Relaxed structures: P42/mnm MgSb2O6(101) on P3221 SiO2(10-10)

1 cell of MgSb2O6(101) on 2 of SiO2(10-10), with [010] along [1-210]; the film is strained by +4.8% and +4.0% in the plane and −3.7% along its normal. The learned potential PET-MAD placed the film on the substrate, for up to three pairs of terminations. DFT then relaxed up to 6 Å on each side of the interface, with the rest of the substrate held and the rest of the film rigid, and the same atoms of each slab alone.

The interface (10 Mg, 120 O, 20 Sb and 30 Si atoms), relaxed in r2SCAN+rVV10:
180
Lattice="4.874 0 0 0 10.7655 0 0 0 56" pbc="T T F"
O 4.473 4.505 7.01
O 4.473 9.888 7.01
Si 4.843 3.753 8.261
Si 4.843 9.136 8.261
O 4.135 2.419 8.803
O 4.135 7.802 8.803
O 1.075 4.196 9.357
O 1.075 9.578 9.357
O 2.128 1.178 9.947
O 2.128 6.56 9.947
Si 3.595 1.794 10.192
Si 3.595 7.177 10.192
Si 1.16 5.38 10.468
Si 1.16 10.763 10.468
O 4.555 0.599 10.699
O 4.555 5.982 10.699
O 3.562 2.972 11.295
O 3.562 8.355 11.295
O 1.696 4.76 11.852
O 1.696 10.143 11.852
Si 2.619 3.579 12.455
Si 2.619 8.961 12.455
O 1.676 2.396 13.019
O 1.676 7.778 13.019
O 3.544 4.193 13.62
O 3.544 9.575 13.62
O 4.529 1.19 14.188
O 4.529 6.573 14.188
Si 1.132 1.794 14.414
Si 1.132 7.177 14.414
Si 3.569 0 14.714
Si 3.569 5.383 14.714
O 2.092 0.604 14.94
O 2.092 5.987 14.94
O 1.107 2.984 15.508
O 1.107 8.367 15.508
O 4.112 4.779 16.106
O 4.112 10.161 16.106
Si 0.173 3.588 16.674
Si 0.173 8.971 16.674
O 4.112 2.398 17.243
O 4.112 7.781 17.243
O 1.107 4.193 17.841
O 1.107 9.575 17.841
O 2.092 1.19 18.409
O 2.092 6.573 18.409
Si 3.569 1.794 18.635
Si 3.569 7.177 18.635
Si 1.132 0 18.935
Si 1.132 5.383 18.935
O 4.529 0.604 19.161
O 4.529 5.987 19.161
O 3.544 2.984 19.729
O 3.544 8.367 19.729
O 1.675 4.779 20.327
O 1.675 10.161 20.327
Si 2.61 3.588 20.895
Si 2.61 8.971 20.895
O 1.675 2.398 21.464
O 1.675 7.781 21.464
O 3.544 4.193 22.062
O 3.544 9.575 22.062
O 4.529 1.19 22.63
O 4.529 6.573 22.63
Si 1.132 1.794 22.856
Si 1.132 7.177 22.856
Si 3.578 0.002 23.155
Si 3.572 5.378 23.159
O 2.097 0.602 23.377
O 2.094 5.986 23.38
O 1.078 2.96 23.965
O 1.117 8.352 23.962
O 4.181 10.213 24.539
O 4.11 4.773 24.553
Si 0.34 9.132 25.139
Si 0.223 3.635 25.151
O 4.288 8.058 25.94
O 4.242 2.549 25.97
O 1.298 4.369 26.103
O 1.451 9.813 26.082
O 2.502 6.462 27.075
O 2.422 1.25 27.294
Si 3.859 7.282 27.256
Si 3.927 1.833 27.404
Si 1.43 5.291 27.395
Si 1.459 10.728 27.44
O 4.834 0.516 27.578
O 0.084 6.162 27.696
O 4.141 2.935 28.572
O 3.98 8.194 28.615
O 1.779 9.682 28.627
O 1.63 4.443 28.742
Mg 0.163 6.885 29.674
O 1.376 1.684 29.99
Sb 0.477 3.457 30.017
O 1.996 7.119 30.041
Sb 2.857 9.031 30.077
O 3.966 10.59 30.205
O 4.28 5.197 30.275
O 1.849 4.231 31.314
O 3.971 7.759 31.319
O 1.445 9.617 31.309
Sb 0.442 0.655 31.381
Sb 2.836 5.946 31.449
O 4.387 2.477 31.497
O 1.929 1.224 32.637
O 1.379 6.628 32.63
Mg 2.866 3.118 32.734
Mg 0.439 8.573 32.78
O 3.795 5.085 32.94
O 4.376 10.471 32.89
O 1.316 3.844 33.97
O 2.011 9.212 33.96
Sb 2.883 0.303 34.103
Sb 0.435 5.678 34.12
O 4.354 7.467 34.242
O 3.827 2.085 34.263
O 1.386 1.004 35.271
O 1.928 6.387 35.272
Sb 0.442 2.788 35.426
Sb 2.873 8.172 35.425
O 4.429 4.628 35.566
O 3.76 10.009 35.565
O 1.946 3.393 36.621
O 1.37 8.776 36.623
Mg 2.876 5.32 36.769
Mg 0.44 10.699 36.768
O 4.383 1.855 36.912
O 3.802 7.244 36.916
O 1.994 0.626 37.968
O 1.32 6.01 37.969
Sb 2.879 2.467 38.11
Sb 0.437 7.849 38.111
O 3.825 4.251 38.266
O 4.365 9.632 38.266
O 1.386 3.175 39.273
O 1.928 8.558 39.274
Sb 0.442 4.958 39.429
Sb 2.873 10.343 39.428
O 3.76 1.414 39.567
O 4.429 6.798 39.569
O 1.37 0.181 40.625
O 1.946 5.564 40.624
Mg 0.44 2.104 40.771
Mg 2.876 7.49 40.771
O 4.383 4.026 40.914
O 3.802 9.415 40.919
O 1.994 2.797 41.971
O 1.32 8.18 41.972
Sb 2.879 4.638 42.113
Sb 0.437 10.02 42.114
O 4.365 1.037 42.269
O 3.825 6.421 42.268
O 1.386 5.345 43.275
O 1.928 10.728 43.276
Sb 2.873 1.748 43.43
Sb 0.442 7.129 43.431
O 3.749 3.595 43.577
O 4.45 8.968 43.6
O 1.345 2.351 44.574
O 1.972 7.709 44.689
Mg 0.448 4.292 44.773
Mg 2.898 9.621 44.771
O 3.783 0.79 44.889
O 4.379 6.218 44.959
O 1.345 10.375 45.874
Sb 0.398 1.405 46.046
O 1.926 4.917 46.076
O 4.341 3.18 46.192
Sb 2.882 6.776 46.25
O 3.854 8.588 46.499
O 1.768 2.142 47.222
Sb 2.966 3.838 47.407
O 1.436 7.546 47.374
Sb 0.637 9.334 47.376
O 4.359 0.35 47.475
O 3.704 5.671 47.681
Mg 2.758 0.98 48.496
O 1.682 10.09 48.754
O 3.39 2.889 48.968

The strained slab of P42/mnm MgSb2O6(101) alone (10 Mg, 60 O and 20 Sb atoms), relaxed in r2SCAN+rVV10:
90
Lattice="4.874 0 0 0 10.7655 0 0 0 33.6" pbc="T T F"
O 0.928 4.52 6.609
O 4.109 8.107 6.833
Mg 0.311 6.442 7.077
O 1.25 1.76 7.888
O 1.917 7.077 8.113
Sb 0.52 3.591 8.177
Sb 3.07 8.849 8.21
O 3.878 10.625 8.213
O 4.204 5.288 8.382
O 1.422 9.607 9.068
Sb 0.443 0.653 9.312
O 1.898 4.25 9.379
O 4.359 2.514 9.501
Sb 2.825 6.023 9.546
O 3.773 7.823 9.718
O 1.941 1.207 10.597
O 1.334 6.626 10.7
Mg 2.877 3.148 10.806
Mg 0.467 8.568 10.805
O 4.419 10.486 10.875
O 3.767 5.094 11.025
O 1.302 3.835 11.998
O 2.026 9.22 11.959
Sb 2.892 0.297 12.102
Sb 0.418 5.685 12.172
O 3.824 2.077 12.284
O 4.385 7.484 12.335
O 1.389 1 13.3
O 1.931 6.383 13.301
Sb 0.444 2.783 13.456
Sb 2.876 8.167 13.455
O 4.432 4.623 13.596
O 3.763 10.005 13.594
O 1.949 3.389 14.651
O 1.373 8.771 14.652
Mg 2.879 5.315 14.799
Mg 0.442 10.694 14.798
O 4.385 1.851 14.941
O 3.805 7.24 14.946
O 1.996 0.622 15.998
O 1.323 6.005 15.999
Sb 2.881 2.463 16.14
Sb 0.44 7.845 16.141
O 3.827 4.246 16.296
O 4.367 9.627 16.296
O 1.389 3.17 17.303
O 1.931 8.553 17.304
Sb 0.444 4.953 17.459
Sb 2.876 10.338 17.457
O 3.763 1.41 17.597
O 4.432 6.794 17.598
O 1.373 0.176 18.655
O 1.949 5.559 18.653
Mg 0.442 2.099 18.8
Mg 2.879 7.485 18.801
O 4.385 4.021 18.944
O 3.805 9.41 18.948
O 1.996 2.792 20
O 1.323 8.176 20.001
Sb 2.881 4.633 20.142
Sb 0.44 10.015 20.143
O 4.367 1.032 20.299
O 3.827 6.417 20.298
O 1.389 5.341 21.305
O 1.931 10.724 21.306
Sb 2.876 1.743 21.46
Sb 0.444 7.124 21.461
O 3.752 3.59 21.607
O 4.453 8.963 21.63
O 1.347 2.346 22.604
O 1.975 7.704 22.719
Mg 0.45 4.287 22.803
Mg 2.9 9.616 22.8
O 3.786 0.786 22.918
O 4.381 6.213 22.988
O 1.347 10.37 23.904
Sb 0.401 1.401 24.076
O 1.929 4.912 24.105
O 4.343 3.175 24.222
Sb 2.885 6.771 24.279
O 3.857 8.583 24.529
O 1.77 2.137 25.252
Sb 2.969 3.834 25.436
O 1.438 7.541 25.404
Sb 0.64 9.329 25.406
O 4.361 0.345 25.505
O 3.706 5.666 25.711
Mg 2.761 0.975 26.526
O 1.685 10.085 26.784
O 3.393 2.884 26.998

The interface (10 Mg, 120 O, 20 Sb and 30 Si atoms), relaxed in r2SCAN+rVV10:
180
Lattice="4.874 0 0 0 10.7655 0 0 0 56" pbc="T T F"
O 0.984 3.945 7.388
O 0.984 9.328 7.388
O 2.753 0.761 7.627
O 2.753 6.143 7.627
Si 1.468 5.165 8.178
Si 1.468 10.547 8.178
Si 3.839 1.584 8.395
Si 3.839 6.967 8.395
O 0.406 1.032 8.484
O 0.406 6.415 8.484
O 3.558 2.802 9.34
O 3.558 8.185 9.34
O 1.97 4.863 9.742
O 1.97 10.246 9.742
Si 2.636 3.586 10.437
Si 2.636 8.969 10.437
O 1.626 2.47 11.012
O 1.626 7.852 11.012
O 3.572 4.16 11.623
O 3.572 9.543 11.623
O 4.532 1.18 12.147
O 4.532 6.563 12.147
Si 1.129 1.802 12.392
Si 1.129 7.185 12.392
Si 3.569 0 12.692
Si 3.569 5.383 12.692
O 2.092 0.604 12.918
O 2.092 5.987 12.918
O 1.107 2.984 13.487
O 1.107 8.367 13.487
O 4.112 4.779 14.084
O 4.112 10.161 14.084
Si 0.173 3.588 14.653
Si 0.173 8.971 14.653
O 4.112 2.398 15.221
O 4.112 7.781 15.221
O 1.107 4.193 15.819
O 1.107 9.575 15.819
O 2.092 1.19 16.387
O 2.092 6.573 16.387
Si 3.569 1.794 16.613
Si 3.569 7.177 16.613
Si 1.132 0 16.913
Si 1.132 5.383 16.913
O 4.529 0.604 17.139
O 4.529 5.987 17.139
O 3.544 2.984 17.708
O 3.544 8.367 17.708
O 1.675 4.779 18.306
O 1.675 10.161 18.306
Si 2.61 3.588 18.874
Si 2.61 8.971 18.874
O 1.675 2.398 19.442
O 1.675 7.781 19.442
O 3.544 4.193 20.04
O 3.544 9.575 20.04
O 4.529 1.19 20.608
O 4.529 6.573 20.608
Si 1.132 1.794 20.834
Si 1.132 7.177 20.834
Si 3.569 0 21.134
Si 3.569 5.383 21.134
O 2.092 0.604 21.36
O 2.092 5.987 21.36
O 1.107 2.984 21.929
O 1.107 8.367 21.929
O 4.141 4.786 22.525
O 4.105 10.169 22.528
Si 0.182 3.588 23.119
Si 0.137 8.944 23.064
O 4.073 7.709 23.516
O 4.072 2.493 23.775
O 1.129 4.165 24.306
O 1.014 9.481 24.291
O 2.049 1.103 24.601
O 2.063 6.593 24.709
Si 3.554 7.161 24.932
Si 3.456 1.743 25.068
Si 1.143 5.423 25.317
Si 1.095 10.751 25.286
O 4.514 5.984 25.519
O 4.504 0.61 25.553
O 3.545 8.369 25.987
O 3.154 2.735 26.311
O 1.782 10.241 26.637
O 1.816 5.004 26.747
Si 2.745 9.076 27.198
Si 2.408 3.589 27.445
O 1.128 2.915 28.147
O 1.862 7.985 28.079
O 3.486 4.304 28.448
O 3.738 9.574 28.371
Mg 2.466 6.118 28.574
O 0.926 5.396 29.566
Sb 0.06 3.502 29.711
O 1.617 10.703 29.697
O 3.871 1.886 29.755
O 3.531 7.158 29.909
Sb 2.58 8.969 29.864
O 1.531 2.849 30.875
O 1.053 8.18 30.858
Sb 2.534 1.077 30.993
Sb 0.099 6.408 31.081
O 4.073 4.596 31.171
O 3.496 10.001 31.253
O 1.623 5.836 32.245
O 1.063 0.483 32.27
Mg 2.535 3.895 32.391
Mg 0.148 9.322 32.398
O 3.481 1.992 32.498
O 4.058 7.367 32.549
O 0.979 3.245 33.588
O 1.684 8.612 33.579
Sb 0.101 1.394 33.726
Sb 2.553 6.771 33.746
O 3.493 4.99 33.892
O 4.05 10.371 33.914
O 1.6 0.69 34.896
O 1.058 6.072 34.897
Sb 0.113 4.288 35.05
Sb 2.545 9.672 35.051
O 4.1 2.45 35.19
O 3.431 7.832 35.191
O 1.616 3.684 36.248
O 1.04 9.066 36.246
Mg 2.547 1.761 36.393
Mg 0.11 7.14 36.394
O 4.058 5.215 36.541
O 3.478 10.604 36.537
O 0.993 1.068 37.593
O 1.666 6.45 37.594
Sb 2.549 4.611 37.736
Sb 0.107 9.993 37.735
O 3.495 2.828 37.891
O 4.036 8.209 37.891
O 1.058 3.902 38.899
O 1.6 9.285 38.898
Sb 0.113 2.117 39.053
Sb 2.545 7.502 39.054
O 4.1 0.28 39.192
O 3.431 5.662 39.194
O 1.616 1.513 40.25
O 1.04 6.896 40.249
Mg 0.11 4.97 40.396
Mg 2.547 10.356 40.396
O 4.058 3.045 40.544
O 3.478 8.434 40.539
O 1.666 4.279 41.597
O 0.993 9.663 41.596
Sb 2.549 2.44 41.739
Sb 0.107 7.822 41.738
O 3.495 0.657 41.894
O 4.036 6.039 41.894
O 1.058 1.731 42.902
O 1.6 7.115 42.901
Sb 2.545 5.331 43.056
Sb 0.113 10.712 43.055
O 3.41 3.492 43.225
O 4.111 8.865 43.202
O 1.642 10.109 44.199
O 1.014 4.751 44.314
Mg 0.089 2.839 44.396
Mg 2.539 8.168 44.398
O 4.077 0.904 44.514
O 3.481 6.242 44.584
O 1.641 2.085 45.499
Sb 2.588 0.289 45.671
O 1.06 7.543 45.701
O 3.519 9.28 45.818
Sb 0.104 5.684 45.875
O 4.006 3.872 46.124
O 1.219 10.318 46.847
Sb 2.349 3.126 47.001
O 1.551 4.914 46.999
Sb 0.02 8.621 47.032
O 3.502 1.344 47.1
O 4.156 6.789 47.306
Mg 0.228 0.714 48.121
O 1.304 2.37 48.38
O 4.47 9.571 48.593
